Relaxed structures from a DFT study of these cases:
- tetrakis(ethylmethylamido)hafnium adsorbed on a full inhibitor layer of 3-hexyne (bound by hexyne → C6H9* + ½ H2; 2.7 per nm²) on bare Cu(111)
- the reaction Hf(NEtMe)4 → C12H31HfN4* + H* (by C-H scission; Hf(NEtMe)4 = tetrakis(ethylmethylamido)hafnium) at a full inhibitor layer of 3-hexyne (bound by hexyne → C6H9* + ½ H2; 2.7 per nm²) on bare Cu(111)
- the reaction Hf(NEtMe)4 → Hf(NEtMe)3* + NEtMe* (Hf(NEtMe)4 = tetrakis(ethylmethylamido)hafnium) at a full inhibitor layer of 3-hexyne (bound by hexyne → C6H9* + ½ H2; 2.7 per nm²) on bare Cu(111)
- tetrakis(ethylmethylamido)hafnium adsorbed on a full inhibitor layer of 3-hexyne (bound by hexyne → C6H9* + ½ H2; 2.7 per nm²), less one molecule per cell, on bare Cu(111)
- the reaction Hf(NEtMe)4 → C12H31HfN4* + H* (by C-H scission; Hf(NEtMe)4 = tetrakis(ethylmethylamido)hafnium) at a full inhibitor layer of 3-hexyne (bound by hexyne → C6H9* + ½ H2; 2.7 per nm²), less one molecule per cell, on bare Cu(111)
- the reaction Hf(NEtMe)4 → Hf(NEtMe)3* + NEtMe* (Hf(NEtMe)4 = tetrakis(ethylmethylamido)hafnium) at a full inhibitor layer of 3-hexyne (bound by hexyne → C6H9* + ½ H2; 2.7 per nm²), less one molecule per cell, on bare Cu(111)

They can include metastable forms and reference structures, such as a clean host or a free molecule. Learned potentials proposed many of the starting structures, and made any amorphous part.

A slab (C36Cu108H68HfN4), relaxed in r2SCAN+rVV10 with the first 54 atoms held:
217
Lattice="13.0813 0 0 -6.5407 11.3288 0 0 0 30" pbc="T T F"
Cu 2.907 0 6
Cu 7.267 0 6
Cu 11.628 0 6
Cu 0.727 1.259 6
Cu 5.087 1.259 6
Cu 9.448 1.259 6
Cu -1.454 2.518 6
Cu 2.907 2.518 6
Cu 7.267 2.518 6
Cu 0.727 3.776 6
Cu 5.087 3.776 6
Cu 9.448 3.776 6
Cu -1.454 5.035 6
Cu 2.907 5.035 6
Cu 7.267 5.035 6
Cu -3.634 6.294 6
Cu 0.727 6.294 6
Cu 5.087 6.294 6
Cu -1.454 7.553 6
Cu 2.907 7.553 6
Cu 7.267 7.553 6
Cu -3.634 8.811 6
Cu 0.727 8.811 6
Cu 5.087 8.811 6
Cu -5.814 10.07 6
Cu -1.453 10.07 6
Cu 2.907 10.07 6
Cu 1.454 0 8.056
Cu 5.814 0 8.056
Cu 10.174 0 8.056
Cu -0.727 1.259 8.056
Cu 3.634 1.259 8.056
Cu 7.994 1.259 8.056
Cu 1.454 2.518 8.056
Cu 5.814 2.518 8.056
Cu 10.174 2.518 8.056
Cu -0.727 3.776 8.056
Cu 3.634 3.776 8.056
Cu 7.994 3.776 8.056
Cu -2.907 5.035 8.056
Cu 1.454 5.035 8.056
Cu 5.814 5.035 8.056
Cu -0.727 6.294 8.056
Cu 3.634 6.294 8.056
Cu 7.994 6.294 8.056
Cu -2.907 7.553 8.056
Cu 1.454 7.553 8.056
Cu 5.814 7.553 8.056
Cu -5.087 8.811 8.056
Cu -0.727 8.811 8.056
Cu 3.634 8.811 8.056
Cu -2.907 10.07 8.056
Cu 1.454 10.07 8.056
Cu 5.814 10.07 8.056
Cu 4.373 -0.001 10.094
Cu 2.151 1.225 10.13
Cu 6.53 1.243 10.131
Cu 10.892 1.231 10.119
Cu -0.001 2.511 10.099
Cu 4.369 2.499 10.088
Cu 8.738 2.486 10.108
Cu -2.166 3.765 10.115
Cu 2.166 3.752 10.072
Cu 6.542 3.792 10.095
Cu -0.009 5.022 10.135
Cu 4.323 5.039 10.124
Cu 8.693 5.031 10.092
Cu -2.18 6.262 10.09
Cu 2.166 6.278 10.079
Cu 6.515 6.294 10.1
Cu 0.006 7.525 10.099
Cu 4.368 7.54 10.124
Cu 8.713 7.543 10.081
Cu -2.174 8.813 10.072
Cu 2.18 8.813 10.066
Cu 6.533 8.778 10.119
Cu -4.347 10.07 10.088
Cu -0.016 10.083 10.105
Cu 6.521 11.306 10.086
Cu 8.694 0.01 10.159
Cu 4.383 10.053 10.158
Cu 2.906 2.498 12.078
Cu -1.456 2.566 12.126
Cu 7.274 2.564 12.084
Cu 5.067 3.781 12.091
Cu 9.419 3.815 12.074
Cu -3.593 6.281 12.112
Cu -1.454 7.555 12.074
Cu 2.884 7.563 12.081
Cu -3.617 8.774 12.101
Cu 0.74 8.816 12.074
Cu -5.748 10.042 12.068
Cu 2.892 10.034 12.104
Cu 0.692 1.196 12.179
Cu 5.086 1.363 12.211
Cu 0.75 3.677 12.161
Cu 2.824 5.011 12.171
Cu -1.458 5.055 12.25
Cu 7.23 5.077 12.196
Cu 4.973 6.212 12.227
Cu 0.741 6.393 12.202
Cu 7.389 7.539 12.172
Cu -1.503 9.976 12.162
Cu 5.119 11.21 12.235
Cu -3.599 11.319 12.173
Cu 9.459 1.241 12.26
Cu 5.106 8.767 12.256
Cu 0.708 11.314 12.266
C 4.323 0.002 13.647
C 5.679 0.053 13.687
C -0.713 1.343 13.693
C 11.023 1.298 13.722
C 0.069 4.925 13.687
C 1.418 5.022 13.666
C 6.598 6.375 13.67
C 5.654 7.37 13.708
C 9.789 1.276 14.361
C -1.15 4.94 14.351
C 5.257 8.49 14.42
C 0.293 11.114 14.397
H 2.925 2.151 14.629
H 9.542 3.404 14.577
H -1.575 3.972 14.597
H 4.197 8.651 14.6
H 9.476 0.302 14.734
H 7.442 0.625 14.705
H -0.107 9.022 14.67
H 3.199 4.684 14.838
H 7.94 5.12 14.796
H -1.229 7.048 14.781
H 2.679 7.14 14.823
H 0.713 2.39 14.858
H 8.085 2.495 14.932
H 7.229 9.216 14.885
H -3.947 10.993 14.878
C 3.584 0.119 14.97
H 0.805 0.664 15.026
C 0.095 1.494 14.975
C 9.175 2.478 15.028
C 2.179 5.048 14.984
C 7.083 5.773 14.982
H 5.641 4.169 15.093
H -2.72 6.184 15.149
H 1.548 9.488 15.072
C 0.504 9.811 15.116
C -1.63 6.108 15.167
C 6.212 9.261 15.286
C 3.457 1.577 15.396
H 5.914 10.307 15.354
H 4.442 2.031 15.515
C 2.213 6.465 15.546
H 7.441 6.599 15.611
H 1.687 4.374 15.698
C 5.995 4.997 15.716
H 1.201 6.832 15.734
H -2.409 10.886 15.736
H 5.141 5.642 15.936
H 9.415 2.491 16.101
H -1.314 6.001 16.215
H 0.236 9.909 16.178
C -0.698 1.589 16.273
H 2.913 1.669 16.34
H -1.297 2.5 16.308
H -3.339 8.851 16.318
H 6.23 8.855 16.307
H 11.705 0.743 16.403
H 2.781 6.506 16.48
H 6.504 2.137 16.643
H 6.372 4.591 16.658
H 5.695 0.623 17.003
H -1.835 8.305 17.032
H 2.365 10.824 17.042
H -0.013 1.606 17.125
H -4.408 10.8 17.147
H -3.636 6.597 17.305
C -2.852 8.625 17.282
C 6.302 1.423 17.442
H 2.827 9.16 17.406
H 0.818 7.941 17.748
H 7.255 0.996 17.761
C 2.772 10.171 17.817
C -3.592 7.471 17.959
H 3.791 10.496 18.039
N -2.779 9.829 18.098
H 4.693 2.628 18.213
H 8.462 7.748 18.206
C -4.047 10.539 18.152
C 5.58 2.093 18.597
H -4.844 9.956 18.637
H 2.602 0.142 18.718
C 0.508 8.269 18.749
H -3.09 7.184 18.886
H -0.521 7.902 18.89
N 0.566 9.707 18.933
H 6.233 2.87 19.029
C 1.914 10.217 19.081
Hf -1.292 10.44 19.372
H 1.855 11.251 19.438
H 1.131 7.738 19.487
N 5.196 1.146 19.627
H 2.434 9.65 19.873
H 3.724 2.407 20.488
H -3.83 9.237 20.541
C 4.618 1.828 20.769
H 5.33 2.538 21.217
N -1.896 9.748 21.199
H 4.325 1.11 21.537
C -3.236 9.253 21.455
H 0.869 9.587 21.614
H 0.314 11.258 21.795
H -3.217 8.228 21.857
H -3.762 9.877 22.193
C 0.295 10.262 22.251
C -1.128 9.767 22.431
H -1.11 8.759 22.877
H 0.798 10.331 23.217
H -1.644 10.407 23.168

A slab (C36Cu108H68HfN4), relaxed in r2SCAN+rVV10 with the first 54 atoms held:
217
Lattice="13.0813 0 0 -6.5407 11.3288 0 0 0 30" pbc="T T F"
Cu 2.907 0 6
Cu 7.267 0 6
Cu 11.628 0 6
Cu 0.727 1.259 6
Cu 5.087 1.259 6
Cu 9.448 1.259 6
Cu -1.454 2.518 6
Cu 2.907 2.518 6
Cu 7.267 2.518 6
Cu 0.727 3.776 6
Cu 5.087 3.776 6
Cu 9.448 3.776 6
Cu -1.454 5.035 6
Cu 2.907 5.035 6
Cu 7.267 5.035 6
Cu -3.634 6.294 6
Cu 0.727 6.294 6
Cu 5.087 6.294 6
Cu -1.454 7.553 6
Cu 2.907 7.553 6
Cu 7.267 7.553 6
Cu -3.634 8.811 6
Cu 0.727 8.811 6
Cu 5.087 8.811 6
Cu -5.814 10.07 6
Cu -1.453 10.07 6
Cu 2.907 10.07 6
Cu 1.454 0 8.056
Cu 5.814 0 8.056
Cu 10.174 0 8.056
Cu -0.727 1.259 8.056
Cu 3.634 1.259 8.056
Cu 7.994 1.259 8.056
Cu 1.454 2.518 8.056
Cu 5.814 2.518 8.056
Cu 10.174 2.518 8.056
Cu -0.727 3.776 8.056
Cu 3.634 3.776 8.056
Cu 7.994 3.776 8.056
Cu -2.907 5.035 8.056
Cu 1.454 5.035 8.056
Cu 5.814 5.035 8.056
Cu -0.727 6.294 8.056
Cu 3.634 6.294 8.056
Cu 7.994 6.294 8.056
Cu -2.907 7.553 8.056
Cu 1.454 7.553 8.056
Cu 5.814 7.553 8.056
Cu -5.087 8.811 8.056
Cu -0.727 8.811 8.056
Cu 3.634 8.811 8.056
Cu -2.907 10.07 8.056
Cu 1.454 10.07 8.056
Cu 5.814 10.07 8.056
Cu 2.153 1.22 10.133
Cu 6.527 1.245 10.13
Cu 10.892 1.234 10.124
Cu 0.001 2.514 10.106
Cu 4.368 2.494 10.086
Cu 8.736 2.486 10.11
Cu 2.164 3.748 10.073
Cu -2.167 3.763 10.119
Cu 6.542 3.795 10.099
Cu -0.009 5.02 10.138
Cu 4.324 5.033 10.116
Cu 8.691 5.031 10.095
Cu -2.181 6.257 10.093
Cu 2.165 6.277 10.07
Cu 6.516 6.293 10.102
Cu 0.004 7.523 10.096
Cu 4.369 7.539 10.113
Cu 8.712 7.541 10.081
Cu -2.175 8.811 10.074
Cu 2.179 8.817 10.062
Cu 6.533 8.779 10.12
Cu -4.344 10.07 10.093
Cu -0.016 10.084 10.104
Cu -2.168 11.324 10.101
Cu 6.522 11.307 10.084
Cu 8.696 0.015 10.159
Cu 4.383 10.055 10.151
Cu 2.904 2.495 12.079
Cu -1.451 2.567 12.134
Cu 7.269 2.567 12.086
Cu 5.064 3.769 12.091
Cu 9.416 3.815 12.075
Cu 2.821 5.012 12.147
Cu -3.599 6.279 12.113
Cu -1.455 7.543 12.072
Cu 2.881 7.562 12.061
Cu -3.62 8.772 12.101
Cu 0.739 8.808 12.066
Cu -5.747 10.044 12.07
Cu 2.891 10.039 12.1
Cu 0.696 1.2 12.175
Cu 5.08 1.349 12.212
Cu 0.754 3.694 12.181
Cu 7.228 5.084 12.22
Cu 4.97 6.199 12.206
Cu 0.744 6.385 12.194
Cu 7.38 7.544 12.175
Cu 5.089 8.771 12.24
Cu -1.496 9.963 12.165
Cu 5.12 11.211 12.225
Cu -3.594 11.316 12.2
Cu 9.458 1.245 12.275
Cu -1.455 5.05 12.253
Cu 0.716 11.32 12.259
C -0.711 1.297 13.69
C 11.026 1.33 13.728
C 1.424 5.085 13.696
C 6.566 6.405 13.675
C 5.599 7.377 13.681
C -2.199 11.327 13.674
C -0.845 11.304 13.671
C 0.095 4.912 13.763
C 9.796 1.317 14.375
C -1.159 4.92 14.351
C 5.123 8.466 14.393
C 0.346 11.117 14.355
H 9.48 3.447 14.493
H 0.24 8.97 14.509
H -1.591 3.947 14.566
H 4.05 8.554 14.552
H 7.386 0.677 14.721
H 3.061 2.17 14.726
H 3.229 4.599 14.743
H 9.488 0.353 14.779
H 0.85 2.177 14.822
H 7.694 4.997 14.865
C 2.314 5.171 14.928
H -1.218 7.014 14.859
H 7.022 9.352 14.872
C 3.658 0.112 15.028
H 0.711 0.46 15.031
C 0.118 1.377 14.965
H 8.101 2.501 15.029
C 9.194 2.534 15.025
C 7.06 5.875 15.014
H -2.764 6.183 15.048
H 2.645 6.216 14.998
C 0.684 9.821 15.038
H -3.887 11.011 14.976
H 1.764 9.655 15.083
C -1.682 6.072 15.162
C 6.02 9.255 15.303
H 7.711 6.658 15.429
C 3.592 1.569 15.472
H 5.619 10.254 15.477
H 4.597 1.985 15.568
H 5.338 4.719 15.624
H -2.311 10.86 15.763
C 5.942 5.551 15.998
H 9.526 2.623 16.069
H 5.278 6.406 16.14
H 0.3 9.81 16.069
H 1.367 3.684 16.197
C 1.67 4.731 16.234
H -1.474 5.908 16.228
C -0.647 1.604 16.263
H -1.133 2.582 16.271
H 6.126 8.76 16.28
H 11.661 0.849 16.421
H 3.08 1.669 16.434
H 0.783 5.327 16.454
H -3.085 8.939 16.488
H 6.378 2.886 16.773
H 1.802 7.698 16.884
H 6.125 0.466 17.002
H 6.35 5.267 16.971
H 7.828 0.916 17.068
H 0.04 1.566 17.112
H 2.373 4.85 17.062
H -1.744 8.013 17.131
H 3.778 9.105 17.275
H -3.825 6.751 17.43
C -2.641 8.566 17.426
H 2.339 10.128 17.421
C 6.873 0.97 17.624
H -3.855 10.887 17.658
C 6.484 2.437 17.761
C 2.012 8.043 17.911
C 2.878 9.289 17.866
H -0.197 6.437 18.079
C -3.632 7.606 18.082
H 5.532 2.54 18.287
H 7.24 3.01 18.301
H -4.59 8.091 18.28
N -2.227 9.682 18.263
H 2.576 7.228 18.391
N 0.773 8.257 18.63
C -3.313 10.596 18.571
N 6.997 0.243 18.873
H 3.181 9.586 18.873
H 3.619 0.187 19.018
C 0.09 7.021 18.965
H -3.243 7.233 19.033
H 8.975 0.899 19.237
Hf -0.421 9.772 19.242
H -4.051 10.179 19.27
H -0.841 7.227 19.519
H 0.701 6.373 19.611
C 8.009 0.792 19.756
H 7.74 1.78 20.153
H 8.163 0.13 20.612
H 4.717 0.03 21.249
N -0.623 9.635 21.268
H 0.753 8.121 21.604
C -1.496 10.577 21.943
H -1.528 7.132 22.007
C -0.011 8.671 22.163
H -2.403 10.115 22.356
C -0.987 7.675 22.786
H -0.974 11.082 22.77
H 0.52 9.202 22.971
H -0.454 6.949 23.404
H -1.722 8.173 23.42

A slab (C24Cu108H36), relaxed in r2SCAN+rVV10 with the first 54 atoms held:
168
Lattice="13.0813 0 0 -6.5407 11.3288 0 0 0 25" pbc="T T F"
Cu 2.907 0 6
Cu 7.267 0 6
Cu 11.628 0 6
Cu 0.727 1.259 6
Cu 5.087 1.259 6
Cu 9.448 1.259 6
Cu -1.454 2.518 6
Cu 2.907 2.518 6
Cu 7.267 2.518 6
Cu 0.727 3.776 6
Cu 5.087 3.776 6
Cu 9.448 3.776 6
Cu -1.454 5.035 6
Cu 2.907 5.035 6
Cu 7.267 5.035 6
Cu -3.634 6.294 6
Cu 0.727 6.294 6
Cu 5.087 6.294 6
Cu -1.454 7.553 6
Cu 2.907 7.553 6
Cu 7.267 7.553 6
Cu -3.634 8.811 6
Cu 0.727 8.811 6
Cu 5.087 8.811 6
Cu -5.814 10.07 6
Cu -1.453 10.07 6
Cu 2.907 10.07 6
Cu 1.454 0 8.056
Cu 5.814 0 8.056
Cu 10.174 0 8.056
Cu -0.727 1.259 8.056
Cu 3.634 1.259 8.056
Cu 7.994 1.259 8.056
Cu 1.454 2.518 8.056
Cu 5.814 2.518 8.056
Cu 10.174 2.518 8.056
Cu -0.727 3.776 8.056
Cu 3.634 3.776 8.056
Cu 7.994 3.776 8.056
Cu -2.907 5.035 8.056
Cu 1.454 5.035 8.056
Cu 5.814 5.035 8.056
Cu -0.727 6.294 8.056
Cu 3.634 6.294 8.056
Cu 7.994 6.294 8.056
Cu -2.907 7.553 8.056
Cu 1.454 7.553 8.056
Cu 5.814 7.553 8.056
Cu -5.087 8.811 8.056
Cu -0.727 8.811 8.056
Cu 3.634 8.811 8.056
Cu -2.907 10.07 8.056
Cu 1.454 10.07 8.056
Cu 5.814 10.07 8.056
Cu 8.71 0.014 10.122
Cu 2.146 1.234 10.107
Cu 10.905 1.239 10.112
Cu 6.538 1.26 10.084
Cu 0.003 2.52 10.103
Cu 4.366 2.475 10.09
Cu 8.741 2.494 10.105
Cu -2.162 3.765 10.121
Cu 2.168 3.751 10.075
Cu 6.536 3.801 10.087
Cu -0.004 5.031 10.135
Cu 4.318 5.024 10.119
Cu 8.699 5.036 10.089
Cu -2.169 6.27 10.098
Cu 2.156 6.277 10.079
Cu 6.515 6.3 10.099
Cu 4.361 7.533 10.107
Cu 8.706 7.54 10.096
Cu -2.171 8.833 10.1
Cu 2.151 8.814 10.081
Cu 6.532 8.768 10.139
Cu 4.393 10.044 10.13
Cu -4.362 10.055 10.072
Cu -0.008 10.076 10.14
Cu -2.185 11.316 10.087
Cu 6.527 11.301 10.087
Cu 0.016 7.557 10.158
Cu 2.865 7.55 12.043
Cu 2.941 10.049 12.045
Cu 2.92 2.448 12.087
Cu -1.435 2.573 12.145
Cu 7.272 2.578 12.067
Cu 5.049 3.696 12.082
Cu 9.429 3.829 12.079
Cu -3.609 6.291 12.105
Cu -1.487 7.592 12.087
Cu -3.641 8.798 12.116
Cu -5.772 10.02 12.09
Cu -3.692 11.311 12.115
Cu 7.346 0.122 12.18
Cu 0.681 1.211 12.174
Cu 5.091 1.202 12.17
Cu 9.501 1.281 12.229
Cu 0.771 3.694 12.16
Cu -1.452 5.05 12.248
Cu 2.815 5.004 12.159
Cu 7.237 5.067 12.167
Cu 4.978 6.158 12.181
Cu 0.716 6.41 12.242
Cu 7.355 7.527 12.237
Cu -1.569 10.073 12.23
Cu 5.127 11.203 12.214
Cu 5.08 8.729 12.252
Cu 0.732 8.89 12.267
C 11.007 1.228 13.748
C -0.734 1.298 13.701
C 1.408 5.025 13.7
C 6.477 6.242 13.698
C 5.658 7.313 13.741
C -0.726 11.287 13.716
C 0.064 5.033 13.758
C 0.232 10.335 13.769
C 9.748 1.206 14.336
C -1.178 4.825 14.345
C 5.029 8.373 14.367
C 0.902 9.307 14.4
H 1.989 9.368 14.435
H 3.955 8.285 14.522
H 9.37 0.229 14.635
H 9.447 3.329 14.581
H -1.383 3.792 14.616
H -1.985 6.816 14.594
H 5.497 1.804 14.754
H 0.847 2.171 14.826
H 3.042 4.224 14.815
H 6.6 4.395 14.753
H 0.742 0.448 14.984
H 4.283 0.594 15.036
C 5.367 0.733 14.952
C 0.129 1.355 14.96
H 8.045 2.346 14.995
C 9.135 2.387 15.042
C 2.277 4.997 14.953
C 6.823 5.449 14.953
H 2.832 5.943 14.98
H 6.808 9.413 14.967
H 7.911 5.494 15.072
C -1.978 5.85 15.1
H 5.318 10.35 15.144
H -3.014 5.522 15.196
H 0.52 7.336 15.178
C 5.752 9.356 15.241
H -0.827 8.467 15.343
C 0.258 8.375 15.383
H 9.431 2.404 16.101
H 5.044 5.886 16.115
H -1.573 5.993 16.112
H 7.143 0.42 16.167
C 6.13 5.897 16.232
C 6.056 0.349 16.255
C -0.623 1.527 16.275
H -1.16 2.477 16.307
H 0.972 3.849 16.26
C 1.54 4.781 16.269
H 5.681 9.061 16.296
H 11.729 0.731 16.434
H 0.589 8.609 16.402
H 0.839 5.591 16.476
H 6.428 6.908 16.51
H -0.73 10.656 16.546
H 5.738 1.015 17.06
H 0.079 1.512 17.112
H 2.253 4.733 17.095
H 6.39 5.229 17.055

A slab (C36Cu108H68HfN4), relaxed in r2SCAN+rVV10 with the first 54 atoms held:
217
Lattice="13.0813 0 0 -6.5407 11.3288 0 0 0 30" pbc="T T F"
Cu 2.907 0 6
Cu 7.267 0 6
Cu 11.628 0 6
Cu 0.727 1.259 6
Cu 5.087 1.259 6
Cu 9.448 1.259 6
Cu -1.454 2.518 6
Cu 2.907 2.518 6
Cu 7.267 2.518 6
Cu 0.727 3.776 6
Cu 5.087 3.776 6
Cu 9.448 3.776 6
Cu -1.454 5.035 6
Cu 2.907 5.035 6
Cu 7.267 5.035 6
Cu -3.634 6.294 6
Cu 0.727 6.294 6
Cu 5.087 6.294 6
Cu -1.454 7.553 6
Cu 2.907 7.553 6
Cu 7.267 7.553 6
Cu -3.634 8.811 6
Cu 0.727 8.811 6
Cu 5.087 8.811 6
Cu -5.814 10.07 6
Cu -1.453 10.07 6
Cu 2.907 10.07 6
Cu 1.454 0 8.056
Cu 5.814 0 8.056
Cu 10.174 0 8.056
Cu -0.727 1.259 8.056
Cu 3.634 1.259 8.056
Cu 7.994 1.259 8.056
Cu 1.454 2.518 8.056
Cu 5.814 2.518 8.056
Cu 10.174 2.518 8.056
Cu -0.727 3.776 8.056
Cu 3.634 3.776 8.056
Cu 7.994 3.776 8.056
Cu -2.907 5.035 8.056
Cu 1.454 5.035 8.056
Cu 5.814 5.035 8.056
Cu -0.727 6.294 8.056
Cu 3.634 6.294 8.056
Cu 7.994 6.294 8.056
Cu -2.907 7.553 8.056
Cu 1.454 7.553 8.056
Cu 5.814 7.553 8.056
Cu -5.087 8.811 8.056
Cu -0.727 8.811 8.056
Cu 3.634 8.811 8.056
Cu -2.907 10.07 8.056
Cu 1.454 10.07 8.056
Cu 5.814 10.07 8.056
Cu 2.152 1.219 10.132
Cu 6.535 1.244 10.12
Cu 10.889 1.232 10.126
Cu 0 2.508 10.104
Cu 4.364 2.5 10.055
Cu 8.745 2.489 10.102
Cu 2.166 3.748 10.069
Cu -2.161 3.763 10.123
Cu 6.548 3.79 10.089
Cu -0.008 5.019 10.142
Cu 4.328 5.036 10.109
Cu 8.707 5.049 10.107
Cu -2.177 6.258 10.096
Cu 2.16 6.277 10.064
Cu 6.522 6.296 10.095
Cu -0.014 7.521 10.115
Cu 4.369 7.536 10.104
Cu 8.702 7.542 10.082
Cu -2.174 8.815 10.072
Cu 2.173 8.819 10.056
Cu 6.533 8.781 10.137
Cu -4.325 10.068 10.127
Cu -0.01 10.091 10.107
Cu 4.384 10.052 10.149
Cu -2.175 11.316 10.103
Cu 6.525 11.303 10.081
Cu 8.692 0.013 10.168
Cu 2.875 7.557 12.04
Cu 5.075 1.36 12.121
Cu -1.452 2.55 12.139
Cu 2.908 2.501 12.066
Cu 7.284 2.561 12.08
Cu 5.071 3.764 12.068
Cu 9.43 3.82 12.076
Cu 2.833 5.018 12.136
Cu -1.448 7.552 12.123
Cu -3.622 8.788 12.132
Cu 0.737 8.805 12.067
Cu -5.742 10.04 12.083
Cu 2.899 10.032 12.09
Cu 0.695 1.19 12.174
Cu 0.763 3.675 12.172
Cu 7.249 5.076 12.17
Cu 4.995 6.192 12.181
Cu -3.593 6.282 12.159
Cu 0.747 6.374 12.205
Cu 7.339 7.533 12.198
Cu -1.452 9.99 12.171
Cu 5.119 11.207 12.218
Cu 2.972 0.008 12.274
Cu 7.256 0 12.31
Cu 9.443 1.243 12.292
Cu -1.431 5.028 12.269
Cu 5.07 8.752 12.253
H -2.887 7.561 13.077
C 4.403 0.364 13.739
C -0.721 1.281 13.695
C 11.014 1.311 13.737
C 0.127 4.864 13.747
C 1.461 5.037 13.688
C 6.508 6.334 13.706
C -0.905 11.098 13.737
C 5.61 7.336 13.765
C 9.782 1.312 14.386
C -1.1 4.899 14.393
C 4.921 8.375 14.363
H 0.594 8.927 14.35
C 0.32 11.066 14.41
H 9.45 3.444 14.531
H 3.844 8.255 14.47
H -1.584 3.948 14.585
H 6.92 4.485 14.703
H -3.758 9.663 14.722
H 9.443 0.351 14.767
H 0.841 2.158 14.827
H 4.838 2.843 14.793
H 3.136 4.282 14.768
H -1.142 7.004 14.839
H 7.169 0.645 14.927
H 2.815 1.278 14.858
C 2.352 5.03 14.921
C 6.937 5.554 14.941
H 2.882 5.99 14.943
H 6.563 9.656 14.853
H 0.719 0.433 15.015
C 3.835 0.935 15.033
C 0.117 1.346 14.963
C 0.898 9.794 14.955
H 1.992 9.805 14.983
H 8.102 2.468 15.094
C 9.193 2.522 15.062
H 7.999 5.783 15.108
C -1.532 6.06 15.23
C 5.572 9.405 15.237
H -2.622 6.144 15.259
H -4.415 8.13 15.285
H 4.979 10.32 15.253
C 4.673 2.094 15.576
C -3.95 9.069 15.617
H 3.781 0.15 15.799
H 5.651 1.754 15.922
H 5.065 5.575 16.025
H 0.549 9.605 15.981
H 9.556 2.607 16.099
H -1.793 9.346 16.086
H 1.102 3.84 16.244
C 6.118 5.813 16.199
H -4.707 9.591 16.219
C -0.64 1.555 16.269
H -1.17 2.51 16.263
C 1.651 4.784 16.252
H -1.175 5.959 16.27
H 2.167 7.749 16.338
H 5.679 9.053 16.275
H 11.705 0.769 16.446
H 4.164 2.576 16.417
C -2.71 8.844 16.383
H 0.939 5.58 16.481
H 6.175 6.86 16.507
H 6.474 5.19 17.024
H 8.931 6.617 17.012
H 0.059 1.563 17.111
H 2.386 4.745 17.062
H 3.642 7.389 17.245
C 2.735 7.998 17.235
H 3.039 9.044 17.164
N -2.629 8.038 17.428
H -2.116 4.716 17.784
C -3.832 7.295 17.81
H 1.311 10.349 17.869
H 8.419 7.967 18.046
H -0.681 3.794 18.19
H 1.692 6.654 18.525
C 1.906 7.726 18.484
C -1.488 4.401 18.625
N 0.639 8.449 18.55
H -3.629 6.692 18.704
C 0.82 9.879 18.729
Hf -1.153 7.554 18.878
H -0.145 10.381 18.851
H 10.32 2.703 19.016
N -0.915 5.587 19.24
H 2.508 7.963 19.378
H -2.362 10.134 19.424
C 10.761 3.537 19.566
H 1.425 10.1 19.622
H 0.906 4.68 19.834
H 9.953 4.121 20.013
C 0.094 5.298 20.245
H -1.716 3.117 20.372
C -2.494 9.74 20.438
N -2.002 8.378 20.529
H 0.55 6.228 20.61
H -3.567 9.815 20.658
H -0.316 4.783 21.123
H -1.964 10.414 21.126
H 9.109 6.649 21.449
C -2.178 7.791 21.846
H -1.55 6.897 21.917
H -4.292 8.254 22.118
C -3.619 7.396 22.162
H -1.814 8.49 22.614
H -3.69 6.972 23.166
